Relaxed structures: amorphous SiO2/HfO2 with an oxide layer of 75% B and 25% V

Each slab has the added oxide between SiO2 below and HfO2 above. Learned potentials melted, quenched and relaxed it. DFT then relaxed only its middle, for up to 12 steps.

A slab (B6Hf24O110Si24V2), relaxed in r2SCAN:
166
Lattice="10.5 0 0 0 10.5 0 0 0 30" pbc="T T F"
O 4.485 0.013 5.176
O 4.401 7.62 5.239
O 4.502 2.638 5.723
O 2.312 8.982 5.816
Si 3.951 9.093 5.775
O 3.802 5.15 5.918
Si 5.057 1.201 6.173
O 6.688 1.162 6.338
Si 4.222 6.594 6.52
O 2.048 3.235 6.551
Si 3.596 3.694 6.567
O 0.42 6.954 6.953
Si 1.615 8.083 7.026
O 8.996 0.065 7.225
O 10.227 4.294 7.176
O 4.698 9.013 7.239
O 5.656 6.439 7.262
O 2.917 7.122 7.434
O 8.428 6.353 7.452
Si 7.608 0.792 7.654
O 4.47 0.941 7.691
Si 0.862 3.185 7.651
Si 9.959 5.845 7.692
O 0.477 1.61 7.834
O 0.916 9.347 7.826
Si 10.395 0.1 8.087
O 4.059 3.789 8.114
Si 6.963 6.134 8.154
O 6.933 4.547 8.445
Si 5.059 10.08 8.387
O 8.03 2.126 8.526
O 6.671 10.283 8.553
O 1.39 3.783 9.078
Si 4.188 2.581 9.2
Si 7.158 3.227 9.326
O 10.313 5.86 9.257
O 6.84 6.931 9.546
O 10.089 0.054 9.692
O 5.721 2.568 9.671
O 4.432 9.83 9.832
O 3.094 1.903 9.991
Si 0.84 4.905 10.09
O 8.828 8.417 10.2
O 7.936 3.513 10.686
O 1.938 5.888 10.718
Si 7.853 7.281 10.769
Si 9.654 9.602 10.925
O 10.483 4.176 11.249
O 8.57 5.957 11.333
Si 4.119 10.076 11.428
Si 8.92 4.417 11.568
O 0.296 8.836 11.755
O 2.559 9.962 11.807
O 4.725 0.96 12.028
B 2.375 6.152 11.993
O 7.119 7.905 12.026
O 8.778 10.399 12.062
O 4.766 8.824 12.219
O 2.325 7.387 12.527
Si 1.663 8.862 12.608
O 2.904 5.119 12.706
O 5.28 6.209 12.755
Si 5.772 7.765 12.876
O 4.899 3.517 12.983
O 8.707 3.949 13.079
O 10.48 0.98 13.246
Si 4.291 2.019 13.177
O 2.647 2.164 13.228
B 9.237 0.302 13.294
Si 4.369 5.017 13.381
V 1.204 1.813 14.138
O 1.442 9.227 14.161
O 6.1 8.206 14.379
O 8.611 0.139 14.47
Si 9.361 3.911 14.527
O 4.792 1.441 14.591
O 0.345 3.258 14.644
O 4.307 5.146 14.977
O 9.618 5.424 15.054
O 8.267 3.031 15.346
B 4.969 0.408 15.446
O 9.128 8.191 15.397
O 1.638 1.015 15.482
O 7.058 6.303 15.505
B 6.204 7.508 15.607
O 3.936 9.999 15.784
V 8.696 6.656 15.877
O 2.152 7.313 16.009
O 6.137 0.214 16.133
B 4.487 5.823 16.148
Hf 1.663 9.379 16.138
O 4.894 7.165 16.163
Hf 8.23 9.914 16.288
O 6.779 8.389 16.664
Si 8.132 2.79 16.918
O 10.383 10.042 16.947
B 1.567 6.752 17.088
O 4.38 5.16 17.307
O 8.493 1.279 17.402
Hf 4.96 9.153 17.352
O 1.33 5.463 17.485
O 8.985 6.598 17.542
O 9.194 3.863 17.583
O 6.818 3.368 17.659
O 1.103 7.815 17.923
O 2.729 9.945 18.044
O 1.067 2.025 18.143
O 3.9 2.4 18.08
Hf 0.534 3.938 18.518
O 8.46 9.277 18.545
Hf 5.002 3.876 18.626
Hf 10.076 0.595 18.815
O 4.217 7.85 18.799
O 5.65 10.356 18.777
Hf 9.842 7.634 19.094
Hf 2.823 1.201 19.177
O 6.554 5.663 19.187
Hf 7.976 4.263 19.335
Hf 2.443 8.489 19.685
O 9.53 2.802 19.802
O 0.39 9.408 19.761
O 9.532 5.52 19.854
Hf 7.096 10.046 20.03
O 4.081 5.004 20.117
O 6.46 3.178 20.209
Hf 5.216 6.736 20.247
O 1.382 3.869 20.299
O 1.018 7.128 20.309
O 8.87 0.352 20.469
O 1.15 1.115 20.468
O 3.207 10.187 20.646
O 3.854 2.252 20.791
O 6.526 8.348 20.795
O 9.118 7.818 21.058
O 3.551 7.631 21.311
Hf 0.129 2.486 21.534
Hf 2.892 4.184 21.63
Hf 10.417 6.064 21.829
Hf 10.2 9.504 21.875
Hf 5.563 2.489 21.958
O 6.185 6.188 21.98
O 6.406 0.385 22.064
O 1.861 5.755 22.209
Hf 2.765 0.664 22.444
O 9.954 4.089 22.491
Hf 7.627 7.707 22.526
O 9.913 0.921 22.587
O 2.012 2.592 22.616
O 4.646 4.216 22.718
O 1.479 9.719 22.748
O 7.434 2.795 22.782
O 0.393 7.63 22.996
Hf 2.484 7.788 22.999
O 8.569 9.386 23.143
O 8.69 6.129 23.232
O 4.481 1.407 23.268
Hf 8.203 1.045 23.702
Hf 5.288 5.929 23.741
O 3.601 9.52 23.7
Hf 5.52 9.972 23.681
Hf 8.327 4.172 23.917
O 6.086 8 23.852
O 3.534 6.66 24.244
O 6.673 4.93 24.715
O 8.925 2.516 24.821
O 6.76 0.353 24.872

A slab (B6Hf24O110Si24V2), relaxed in r2SCAN:
166
Lattice="10.5 0 0 0 10.5 0 0 0 29" pbc="T T F"
O 0.985 2.749 5.233
O 1.237 5.369 5.36
O 4.037 5.784 5.431
O 2.121 0.061 5.607
O 10.129 0.573 5.608
O 2.299 7.861 5.585
O 9.185 4.072 5.816
Si 1.067 1.28 5.942
Si 0.334 4.105 5.931
O 6.572 4.59 5.919
Si 2.515 6.272 5.908
O 8.583 8.67 5.912
O 7.373 2.01 5.995
O 6.233 7.219 5.979
Si 5.492 5.781 6.245
Si 7.741 3.559 6.447
Si 1.964 9.177 6.482
Si 9.562 9.841 6.521
O 6.373 9.893 6.452
Si 7.108 8.425 6.611
Si 7.122 0.737 7.01
O 0.416 9.106 7.032
O 8.574 0.166 7.537
O 1.441 1.63 7.511
O 0.587 4.054 7.531
O 2.531 6.176 7.526
O 5.068 5.57 7.805
O 2.905 9.26 7.808
O 7.752 3.458 8.102
O 3.155 3.699 8.076
Si 1.657 3.068 8.248
O 7.347 8.009 8.171
O 6.284 1.317 8.267
Si 3.575 5.255 8.36
Si 6.914 2.529 9.177
Si 2.669 9.461 9.374
O 1.071 2.81 9.717
Si 7.8 8.159 9.716
O 1.255 8.813 9.771
O 3.611 5.695 9.891
O 2.814 0.499 9.97
O 5.924 3.531 9.996
O 9.216 8.89 10.099
O 7.907 6.65 10.293
O 7.585 1.647 10.401
O 3.86 8.94 10.393
O 6.654 8.938 10.572
Si 0.121 8.892 10.908
Si 3.809 10.406 11.169
O 5.141 0.778 11.285
Si 1.1 3.174 11.269
O 1.804 4.603 11.351
Si 3.237 5.288 11.406
Si 5.762 3.922 11.587
Si 6.654 1.26 11.695
O 0.275 7.545 11.822
O 4.201 4.087 11.928
O 6.325 5.393 11.926
Si 7.636 6.325 11.854
O 0.343 10.199 11.865
O 10.208 3.471 12.018
O 1.794 1.987 12.095
Si 6.632 9 12.21
O 3.161 6.592 12.321
O 6.434 2.699 12.452
O 8.803 5.498 12.478
O 7.223 0.003 12.562
O 2.925 10.259 12.562
Si 1.469 0.53 12.702
O 7.541 7.734 12.679
O 5.19 8.756 12.886
B 0.823 7.048 12.953
Si 9.987 4.666 13.095
O 0.643 5.778 13.401
Hf 3.845 7.657 13.837
O 1.453 7.921 13.914
O 0.994 0.752 14.231
O 9.628 3.97 14.493
O 4.708 6.224 14.737
O 5.073 0.539 14.924
B 8.336 3.768 14.91
O 7.447 4.804 14.855
O 9.882 8.758 14.852
B 0.562 8.056 15.039
O 7.998 2.537 15.378
B 1.386 1.146 15.486
O 3.882 8.691 15.674
O 5.296 3.275 15.856
Hf 5.87 5.114 15.937
O 7.603 10.189 15.945
O 2.588 0.606 15.95
Hf 6.437 1.662 16.126
O 7.591 7.468 16.068
V 8.556 8.844 16.061
V 4.111 10.319 16.061
O 0.863 7.48 16.179
O 0.697 1.931 16.326
O 5.114 0.156 17.502
O 5.543 6.685 17.573
O 7.114 4.684 17.665
O 9.209 8.582 17.707
O 9.343 0.629 18.002
O 6.781 2.307 17.958
B 7.546 3.423 18.043
O 2.318 6.066 18.043
O 9.479 6.094 18.016
O 2.323 8.673 18.08
Hf 7.531 6.928 18.202
Hf 0.63 7.372 18.162
Hf 0.185 2.002 18.256
O 2.284 1.241 18.525
Hf 3.901 7.346 18.479
O 8.847 3.297 18.556
O 7.123 8.776 19.113
B 3.301 1.912 19.186
O 3.478 3.233 19.152
O 0.683 3.669 19.35
Hf 9.108 9.966 19.507
Hf 5.795 10.245 19.53
Hf 2.369 4.808 19.634
Hf 9.482 4.917 19.633
O 0.393 8.815 19.638
Hf 2.142 9.954 19.619
O 4.178 8.959 19.689
O 0.398 0.81 20.037
O 4.042 1.04 20.007
O 0.623 6.13 20.046
O 7.796 6.118 20.006
O 7.508 0.666 20.107
O 3.883 6.177 20.061
O 2.276 4.911 21.716
O 5.785 4.916 21.712
O 9.282 4.915 21.719
O 2.278 10.159 21.715
O 5.787 10.163 21.712
O 9.288 10.162 21.708
O 2.28 2.183 21.915
O 5.783 2.187 21.905
O 9.281 2.19 21.906
O 2.29 7.436 21.912
O 5.79 7.439 21.903
O 9.293 7.437 21.911
Hf 0.529 1.069 22.198
Hf 4.033 1.072 22.2
Hf 7.535 1.071 22.194
Hf 0.539 6.32 22.205
Hf 4.039 6.323 22.198
Hf 7.539 6.322 22.199
Hf 2.281 3.655 23.3
Hf 5.784 3.656 23.294
Hf 9.282 3.655 23.3
Hf 2.291 8.905 23.3
Hf 5.792 8.905 23.295
Hf 9.292 8.908 23.296
O 0.527 2.503 23.727
O 4.035 2.507 23.725
O 7.531 2.506 23.723
O 0.533 4.944 23.677
O 4.032 4.947 23.666
O 7.53 4.948 23.672
O 0.544 7.752 23.732
O 4.046 7.755 23.727
O 7.539 7.755 23.724
O 0.534 10.194 23.669
O 4.036 10.196 23.668
O 7.544 10.196 23.663

A slab (B6Hf24O110Si24V2), relaxed in r2SCAN:
166
Lattice="10.5 0 0 0 10.5 0 0 0 29" pbc="T T F"
O 3.092 10.142 5.247
O 5.09 1.649 5.264
O 2.459 2.173 5.279
O 7.808 2.2 5.529
O 2.63 7.328 5.553
Si 3.602 1.123 5.749
O 10.441 2.784 5.844
O 6.095 4.151 5.79
O 2.141 4.635 5.937
O 9.418 0.23 6.007
Si 6.279 2.517 5.981
O 0.182 6.115 5.999
Si 3.26 8.761 6.097
Si 1.507 3.139 6.176
Si 9.194 1.832 6.305
Si 1.749 6.162 6.33
O 4.846 8.746 6.32
O 8.343 5.433 6.436
O 9.32 8.074 6.564
O 6.265 6.781 6.736
Si 6.777 5.261 6.781
Si 9.443 6.507 6.935
O 7.219 9.412 6.859
Si 8.832 9.543 6.96
Si 6.088 8.315 7.226
O 3.617 1.126 7.38
O 6.202 2.205 7.58
O 2.619 8.9 7.574
O 1.699 2.822 7.771
O 8.988 1.961 7.93
O 1.749 6.509 7.937
O 6.53 4.688 8.281
Si 3.077 2.262 8.407
O 4.138 3.494 8.507
O 9.324 9.931 8.459
O 9.465 6.393 8.567
Si 2.61 7.685 8.649
Si 5.746 3.326 8.658
O 5.972 8.357 8.859
O 3.969 6.852 8.963
Si 9.24 0.902 9.147
Si 5.523 7.102 9.77
O 0.111 1.318 9.865
O 2.679 1.829 9.912
O 7.094 6.473 9.93
O 1.712 8.181 9.908
Si 8.715 6.41 9.988
O 5.996 2.865 10.168
O 8.088 0.811 10.285
Si 1.284 2.009 10.734
O 9.226 5.049 10.713
O 9.473 7.686 10.697
Si 0.585 7.781 11.018
O 0.925 3.556 11.095
O 5.202 7.035 11.355
O 0.968 6.256 11.487
Si 0.089 4.862 11.6
Si 6.058 3.016 11.779
Si 8.021 0.991 11.899
O 1.426 1.109 12.071
O 5.761 4.548 12.139
O 0.66 8.988 12.098
O 7.584 2.544 12.174
O 9.414 0.511 12.533
O 6.816 0.148 12.649
O 5.01 2.027 12.572
Si 5.879 6.106 12.555
Si 0.448 10.482 12.705
O 10.099 4.764 13.126
O 7.387 6.383 13.06
V 5.606 0.79 13.804
O 4.814 6.344 13.765
Hf 8.962 5.917 14.231
O 0.791 10.394 14.267
O 3.74 0.654 14.713
O 6.433 1.852 14.839
O 3.488 8.663 14.785
O 5.561 9.817 14.756
O 9.589 7.636 14.946
V 3.879 7.018 15.056
O 2.42 6.133 15.296
B 4.207 9.89 15.28
O 2.061 3.522 15.377
Hf 1.982 1.566 15.752
O 0.007 5.313 15.834
O 7.941 5.321 15.847
Hf 0.023 9.201 15.751
Si 1.57 4.897 16.053
O 0.068 1.734 16.163
B 6.789 2.062 16.188
O 7.738 3.007 16.331
O 4.813 6.935 16.414
O 9.128 10.367 16.396
O 1.805 9.952 16.499
B 8.026 4.253 16.722
O 4.15 9.824 16.781
B 9.644 1.066 16.89
O 6.239 1.364 17.163
Hf 9.457 6.473 17.318
B 2.849 9.48 17.267
O 0.276 8.006 17.438
O 7.851 7.55 17.541
O 2.538 1.708 17.599
O 1.845 5.005 17.647
O 8.641 4.573 17.909
O 9.288 1.462 18.13
O 5.815 4.576 18.084
Hf 5.58 6.555 18.32
O 2.676 8.755 18.358
Hf 5.613 10.432 18.393
O 5.946 8.536 18.732
B 5.47 3.8 19.187
O 4.044 6.271 19.333
O 4.14 3.435 19.404
O 9.429 6.625 19.363
Hf 7.906 8.295 19.439
Hf 0.92 8.506 19.369
O 9.557 9.485 19.447
O 4.271 0.458 19.547
Hf 2.682 1.594 19.534
Hf 2.561 5.003 19.503
O 7.214 10.431 19.853
Hf 9.026 1.051 19.98
O 6.545 3.518 20.02
Hf 8.444 4.778 19.95
O 6.935 6.499 20.021
O 1.421 10.451 20.029
O 1.607 3.24 20.099
O 1.477 6.68 20.076
O 9.09 3.026 20.234
O 5.152 1.454 21.718
O 10.402 1.459 21.706
O 5.148 4.948 21.72
O 10.398 4.954 21.707
O 5.149 8.445 21.72
O 10.4 8.456 21.708
O 2.432 1.453 21.902
O 7.68 1.452 21.912
O 7.674 4.949 21.92
O 2.428 4.958 21.904
O 2.429 8.456 21.904
O 7.678 8.451 21.915
Hf 1.314 3.205 22.186
Hf 6.563 3.199 22.207
Hf 1.313 6.706 22.188
Hf 6.563 6.7 22.206
Hf 1.314 10.206 22.188
Hf 6.566 10.201 22.202
Hf 3.898 1.452 23.299
Hf 9.155 1.452 23.297
Hf 9.155 4.95 23.299
Hf 3.896 4.953 23.3
Hf 3.897 8.452 23.3
Hf 9.153 8.452 23.298
O 2.751 3.204 23.715
O 5.193 3.199 23.679
O 8.008 3.199 23.732
O 10.45 3.205 23.664
O 2.751 6.706 23.72
O 5.194 6.697 23.679
O 8.009 6.703 23.728
O 10.449 6.703 23.665
O 2.75 10.204 23.723
O 5.193 10.201 23.669
O 8.007 10.203 23.728
O 10.449 10.207 23.663

A slab (B6Hf24O110Si24V2), relaxed in r2SCAN:
166
Lattice="10.5 0 0 0 10.5 0 0 0 29" pbc="T T F"
O 4.387 8.602 5.213
O 2.157 7.042 5.353
O 7.006 9.18 5.378
O 1.742 9.541 5.431
O 4.971 0.527 5.623
O 9.665 8.575 5.64
Si 2.89 8.423 5.788
Si 5.517 9.542 5.929
O 10.315 5.756 6.032
O 5.868 2.868 6.067
O 2.182 4.626 6.092
O 7.888 6.806 6.136
O 10.125 0.453 6.16
O 8.047 4.34 6.237
Si 8.16 8.385 6.211
Si 1.388 6 6.33
Si 0.329 9.527 6.25
O 3.144 2.26 6.375
Si 4.702 1.822 6.534
O 0.4 2.81 6.551
Si 8.85 5.644 6.701
Si 1.938 3.24 6.855
Si 7.188 3.207 6.959
Si 9.874 1.693 7.132
O 8.286 2.009 7.115
O 3.113 8.473 7.405
O 5.635 9.435 7.543
O 8.072 8.752 7.806
O 0.643 9.047 7.788
O 1.496 6.551 7.861
O 4.987 1.571 8.127
O 8.966 5.626 8.325
Si 1.843 8.073 8.329
O 1.97 3.516 8.44
O 6.578 3.609 8.429
O 10.328 1.296 8.617
Si 6.776 9.222 8.67
Si 5.465 2.717 9.189
O 7.019 0.09 9.506
O 4.175 3.548 9.61
Si 2.642 3.131 9.843
Si 9.325 5.543 9.868
O 1.974 8.201 9.92
O 6.665 8.157 9.922
O 0.423 5.42 10.05
Si 0.468 1.32 10.087
O 2.087 1.6 10.089
O 8.906 6.935 10.506
O 5.946 2.12 10.59
O 8.618 4.355 10.739
O 0.065 10.397 10.684
Si 6.479 0.652 10.928
O 10.303 2.446 11.018
O 2.266 3.987 11.141
Si 7.727 7.799 11.129
Si 1.223 5.157 11.437
Si 2.004 8.02 11.539
O 5.356 10.215 11.596
O 8.593 8.994 11.816
Si 9.52 3.575 11.858
O 1.981 6.462 11.939
O 7.628 0.864 11.993
O 3.418 8.572 12.035
Si 10.035 9.708 12.037
O 6.961 7.006 12.306
O 0.759 8.69 12.358
O 0.084 4.649 12.48
Si 4.587 9.399 12.75
O 8.724 2.891 13.072
O 9.806 0.349 13.201
Si 8.464 1.3 13.274
B 6.381 7.309 13.513
O 5.558 8.413 13.597
O 3.861 10.446 13.772
O 2.58 4.42 14.383
O 7.65 1.098 14.639
O 0.643 2.961 14.572
O 6.606 6.522 14.602
B 1.309 4.127 14.8
B 3.055 10.067 14.806
O 3.297 8.754 15.295
O 2.099 0.288 15.361
O 8.998 4.87 15.832
O 0.877 4.98 15.837
Hf 0.665 1.533 15.906
B 7.672 1.651 15.902
O 9.303 7.708 15.886
O 5.516 4.192 16.017
O 9.993 10.306 16.034
Hf 3.574 4.406 16.096
Hf 7.14 5.37 16.112
O 8.884 2.088 16.428
O 2.589 2.673 16.542
B 10.17 4.83 16.503
O 6.525 1.76 16.607
O 3.721 6.403 16.748
V 4.046 8.064 16.669
O 5.764 8.451 16.723
V 9.519 8.932 16.886
B 6.884 8.058 17.401
O 7.125 6.732 17.612
O 0.547 2.083 17.844
O 7.788 9.053 17.805
O 10.218 4.557 17.862
O 3.498 8.897 17.998
O 7.374 4.116 18.086
O 0.254 8.623 18.051
Hf 5.785 2.698 18.23
O 3.949 3.988 18.201
Hf 9.09 2.498 18.481
Hf 2.464 2.37 18.575
O 4.306 1.333 18.77
O 7.228 1.57 19.132
O 9.475 0.635 19.213
O 1.987 0.648 19.486
O 2.006 6.112 19.534
Hf 0.181 5.261 19.746
Hf 7.176 5.361 19.737
O 5.441 6.328 19.733
Hf 0.451 9.773 19.701
Hf 3.778 10.027 19.687
Hf 7.614 10.152 19.701
Hf 3.759 5.257 19.794
O 9.005 6.226 19.861
O 5.715 9.381 20.018
O 2.154 3.596 20.137
O 5.718 3.727 20.149
O 9.335 3.579 20.164
O 2.207 8.823 20.27
O 9.127 8.931 20.276
O 0.407 4.848 21.824
O 3.908 4.849 21.825
O 7.41 4.845 21.824
O 0.415 10.099 21.82
O 3.914 10.094 21.82
O 7.409 10.097 21.823
O 0.408 2.323 22.017
O 3.911 2.321 22.011
O 7.406 2.32 22.015
O 0.405 7.571 22.018
O 3.908 7.569 22.021
O 7.413 7.567 22.012
Hf 2.159 3.438 22.304
Hf 5.657 3.44 22.306
Hf 9.157 3.438 22.306
Hf 2.158 8.685 22.303
Hf 5.661 8.686 22.305
Hf 9.158 8.688 22.303
Hf 3.911 0.85 23.402
Hf 0.41 0.85 23.404
Hf 7.407 0.852 23.406
Hf 0.404 6.1 23.409
Hf 3.905 6.099 23.411
Hf 7.409 6.101 23.408
O 2.163 1.996 23.827
O 5.656 2.001 23.834
O 9.156 2 23.833
O 2.156 4.804 23.779
O 5.655 4.808 23.781
O 9.156 4.808 23.779
O 2.152 7.246 23.833
O 5.661 7.249 23.831
O 9.154 7.252 23.838
O 2.163 10.054 23.775
O 5.662 10.057 23.777
O 9.162 10.06 23.771

A slab (B6Hf24O110Si24V2), relaxed in r2SCAN:
166
Lattice="10.5 0 0 0 10.5 0 0 0 29" pbc="T T F"
O 1.002 2.716 5.339
O 2.104 0.169 5.402
O 2.278 7.878 5.361
O 9.487 4.816 5.456
O 1.642 5.239 5.468
O 3.65 2.209 5.604
O 10.461 9.365 5.664
Si 0.465 4.179 5.881
Si 1.547 9.244 5.943
Si 2.14 1.703 5.954
O 4.192 6.049 6.046
O 9.032 7.354 6.047
O 7.857 9.764 6.01
O 6.905 5.936 6.104
Si 2.596 6.413 6.066
O 5.622 3.816 6.203
Si 8.516 5.862 6.317
O 6.033 1.217 6.376
Si 9.152 8.893 6.475
Si 4.952 2.414 6.552
Si 5.515 5.344 6.719
Si 6.982 0.121 7.078
O 0.287 3.91 7.471
O 1.738 9.137 7.546
O 2.01 1.713 7.59
O 2.138 6.531 7.621
O 8.753 5.523 7.881
O 6.092 9.52 7.908
O 8.085 0.843 8.062
O 4.447 2.524 8.102
O 9.304 9.105 8.111
O 5.449 5.414 8.355
Si 2.284 7.912 8.443
O 3.814 0.083 8.47
Si 3.244 1.565 8.632
Si 9.769 4.477 8.572
O 3.886 8.082 8.692
Si 4.805 9.402 8.879
O 8.76 3.306 9.1
Si 8.913 10.35 9.079
Si 4.974 4.524 9.606
O 1.504 7.858 9.822
O 10.246 0.26 9.92
O 0.02 5.063 9.861
O 6.192 3.568 10.019
O 2.807 2.047 10.079
O 7.819 10.181 10.268
Si 7.768 3.518 10.362
O 3.718 4.784 10.402
O 5.189 9.391 10.483
O 8.158 4.964 11.019
Si 9.686 5.523 11.187
O 7.991 2.243 11.311
O 9.934 7.114 11.257
Si 0.945 7.72 11.315
Si 0.075 0.098 11.532
Si 7.822 0.659 11.577
Si 2.65 1.652 11.64
O 3.669 0.425 11.832
O 1.12 1.241 11.905
O 0.798 9.208 11.913
Si 5.031 10.098 11.944
O 1.955 6.812 12.198
O 6.388 0.449 12.261
O 9.175 0.215 12.379
O 10.26 4.869 12.514
O 2.977 2.797 12.697
O 4.927 9.26 13.365
B 9.669 4.207 13.564
Si 2.516 6.295 13.625
O 10.128 2.937 13.742
O 4.103 6.477 13.775
O 9.436 7.91 14.029
O 2.185 4.789 14.094
Si 2.625 3.246 14.206
O 8.8 4.813 14.385
O 4.213 0.677 14.582
B 4.833 9.957 14.55
O 6.018 5.452 14.714
O 1.742 7.223 14.73
B 5.011 6.326 14.783
O 1.491 2.406 15.025
B 0.126 2.649 14.994
O 3.935 2.954 15.149
V 0.115 7.675 15.154
O 7.987 0.626 15.54
O 7.159 7.802 15.509
B 4.123 1.647 15.556
Hf 8.511 9.288 15.619
O 5.397 9.519 15.729
O 0.065 9.254 15.771
Hf 7.614 5.387 15.851
O 4.901 7.156 15.931
O 9.852 2.696 16.075
B 5.933 8.189 16.119
O 9.681 6.691 16.314
O 7 3.502 16.564
O 4.22 1.403 16.888
Hf 8.241 1.937 16.966
O 6.725 5.841 17.635
O 6.128 8.429 17.6
O 8.603 9.147 17.61
O 4.211 4.872 17.846
O 1.441 5.198 17.778
O 6.483 1.306 17.927
Hf 5.293 3.1 17.941
O 3.656 8.465 17.9
O 9.922 0.972 18.023
Hf 4.983 10.214 18.058
Hf 4.839 6.752 18.158
O 0.572 8.415 18.203
O 9.092 4.619 18.266
Hf 10.344 6.244 18.263
V 9.998 9.917 18.669
O 3.563 2.849 19.14
O 3.386 0.005 19.224
Hf 2.538 4.8 19.315
Hf 7.574 5.195 19.378
Hf 2.27 8.399 19.368
Hf 7.454 8.495 19.356
Hf 2.099 1.554 19.509
O 8.754 6.911 19.46
O 6.269 3.593 19.582
O 3.456 6.65 19.617
O 6.159 6.833 19.835
O 6.014 9.88 19.756
O 0.978 10.242 19.826
O 1.105 3.257 19.868
O 1.015 6.628 19.906
O 8.923 9.88 19.922
O 2.169 1.474 21.508
O 7.416 1.47 21.496
O 2.172 4.972 21.515
O 7.419 4.977 21.499
O 2.169 8.467 21.508
O 7.417 8.469 21.503
O 4.889 1.463 21.697
O 10.144 1.473 21.698
O 4.894 4.966 21.705
O 10.145 4.969 21.702
O 4.892 8.463 21.703
O 10.143 8.47 21.696
Hf 0.762 3.221 21.997
Hf 6.005 3.215 21.98
Hf 0.763 6.72 21.993
Hf 6.011 6.716 21.99
Hf 0.76 10.22 21.988
Hf 6.006 10.215 21.985
Hf 3.425 1.462 23.093
Hf 8.672 1.469 23.082
Hf 3.428 4.963 23.098
Hf 8.672 4.969 23.085
Hf 3.424 8.461 23.094
Hf 8.675 8.47 23.085
O 7.38 3.222 23.448
O 2.133 3.214 23.472
O 4.576 3.209 23.515
O 9.82 3.218 23.518
O 2.132 6.721 23.47
O 4.576 6.711 23.521
O 7.382 6.721 23.464
O 9.822 6.721 23.512
O 2.133 10.219 23.459
O 4.576 10.212 23.518
O 7.381 10.225 23.454
O 9.822 10.22 23.511

A slab (B6Hf24O110Si24V2), relaxed in r2SCAN:
166
Lattice="10.5 0 0 0 10.5 0 0 0 29" pbc="T T F"
O 3.56 4.599 5.193
O 1.228 3.155 5.396
O 6.222 5.467 5.447
O 5.62 2.829 5.52
O 1.014 5.761 5.546
O 0.452 0.403 5.791
Si 5.069 4.354 5.84
Si 2.032 4.522 5.845
O 6.392 0.08 5.904
O 8.871 6.285 5.861
O 6.923 8.059 5.969
O 0.21 8.219 6.051
Si 7.275 6.494 6.202
Si 10.4 6.647 6.347
Si 0.953 1.858 6.357
Si 6.131 1.59 6.472
Si 10.399 9.663 6.724
Si 7.186 9.444 6.783
O 8.786 9.761 6.894
O 2.431 1.623 6.967
O 7.603 1.926 7.031
O 10.278 2.245 7.411
O 4.848 4.446 7.447
O 2.263 4.556 7.457
O 5.017 1.381 7.625
O 8.531 4.134 7.787
O 7.056 6.276 7.794
Si 8.781 2.547 7.918
O 0.083 6.417 7.958
Si 3.51 1.493 8.159
O 0.661 9.747 8.169
O 6.623 9.384 8.318
Si 3.548 4.322 8.416
Si 7.683 5.137 8.725
O 3.064 0.186 8.968
O 3.448 2.837 9.063
O 8.593 2.077 9.447
Si 1.666 10.011 9.402
Si 10.334 5.996 9.477
O 6.568 4.434 9.633
O 3.63 5.419 9.571
O 8.754 5.803 9.717
O 0.593 4.642 9.983
Si 6.432 9.332 9.964
O 2.263 8.665 10.085
O 4.868 9.151 10.337
O 0.865 0.541 10.365
O 6.962 0.273 10.537
O 0.225 7.176 10.499
Si 7.907 1.56 10.826
O 7.129 8.075 10.759
Si 3.567 8.544 11.065
Si 3.75 5.423 11.188
Si 6.536 4.316 11.256
O 7.122 2.816 11.547
O 3.821 7.005 11.545
Si 0.948 4.338 11.556
Si 0.264 1.208 11.715
O 4.998 4.529 11.698
O 9.148 1.1 11.762
O 2.498 4.657 11.834
O 0.646 2.784 11.879
O 7.311 5.567 11.929
Si 10.477 7.049 12.098
Si 7.452 7.194 12.119
O 3.157 9.447 12.361
O 0.151 5.454 12.464
O 8.998 7.499 12.487
O 1.003 8.065 12.803
O 0.886 0.307 12.91
Si 1.751 9.459 13.175
O 6.627 7.608 13.436
O 4.895 0.427 14.112
O 8.822 3.318 14.743
O 2.035 9.425 14.76
B 4.545 9.933 15.038
B 4.526 1.319 15.102
O 2.509 6.342 15.087
O 4.631 2.637 15.218
O 4.779 8.664 15.232
O 10.23 7.599 15.276
Hf 6.628 7.809 15.432
O 8.233 6.19 15.454
B 9.59 6.474 15.524
Hf 1.611 7.896 15.941
V 8.623 4.26 15.97
O 4.334 5.132 15.961
O 10.246 5.314 16.008
O 7.452 9.462 15.971
O 4.041 0.365 16.067
B 3.363 6.12 16.116
O 6.805 4.034 16.349
V 5.166 3.736 16.582
O 3.215 6.934 17.212
O 6.162 7.216 17.337
O 9.373 3.514 17.402
O 5.165 2.181 17.64
O 2.09 9.26 17.578
O 0.724 7.037 17.724
O 9.507 9.02 17.734
O 9.225 0.992 17.83
Hf 7.724 10.082 17.806
O 2.046 1.295 17.975
Hf 0.327 5.046 18.082
O 5.719 9.841 18.163
Hf 3.824 10.483 18.154
O 2.382 4.473 18.328
O 4.947 4.539 18.286
Hf 0.481 10.384 18.284
O 8.848 5.816 18.487
B 3.695 4.796 19.064
B 7.755 5.286 19.144
Hf 5.755 7.876 19.108
Hf 2.213 7.564 19.159
Hf 9.067 2.394 19.267
O 7.507 3.929 19.293
Hf 9.492 7.728 19.297
O 7.64 8.713 19.37
O 3.841 8.773 19.365
Hf 2.08 2.633 19.464
Hf 5.612 2.812 19.479
O 0.255 3.592 19.521
O 7.278 1.349 19.649
O 3.713 6.105 19.706
O 0.609 8.914 19.704
O 3.922 1.176 19.791
O 7.006 6.187 19.83
O 0.292 1.128 19.864
O 0.485 6.243 19.877
O 3.783 3.7 20.034
O 2.088 2.237 21.473
O 5.59 2.24 21.47
O 9.082 2.243 21.474
O 2.104 7.486 21.466
O 5.597 7.489 21.466
O 9.09 7.491 21.473
O 2.096 4.959 21.666
O 5.596 4.961 21.668
O 9.096 4.965 21.676
O 2.093 10.211 21.662
O 5.597 10.214 21.661
O 9.095 10.213 21.664
Hf 0.344 0.827 21.955
Hf 3.844 0.828 21.951
Hf 7.344 0.832 21.953
Hf 0.348 6.074 21.956
Hf 3.848 6.077 21.952
Hf 7.345 6.08 21.958
Hf 2.094 3.49 23.058
Hf 5.593 3.491 23.058
Hf 9.092 3.492 23.062
Hf 2.098 8.739 23.051
Hf 5.597 8.742 23.05
Hf 9.095 8.743 23.056
O 0.338 2.195 23.428
O 3.843 2.197 23.425
O 7.337 2.199 23.431
O 0.353 7.445 23.422
O 3.852 7.448 23.424
O 7.342 7.45 23.43
O 0.348 4.637 23.488
O 3.842 4.64 23.484
O 7.343 4.642 23.488
O 0.346 9.886 23.481
O 3.845 9.89 23.476
O 7.347 9.892 23.478
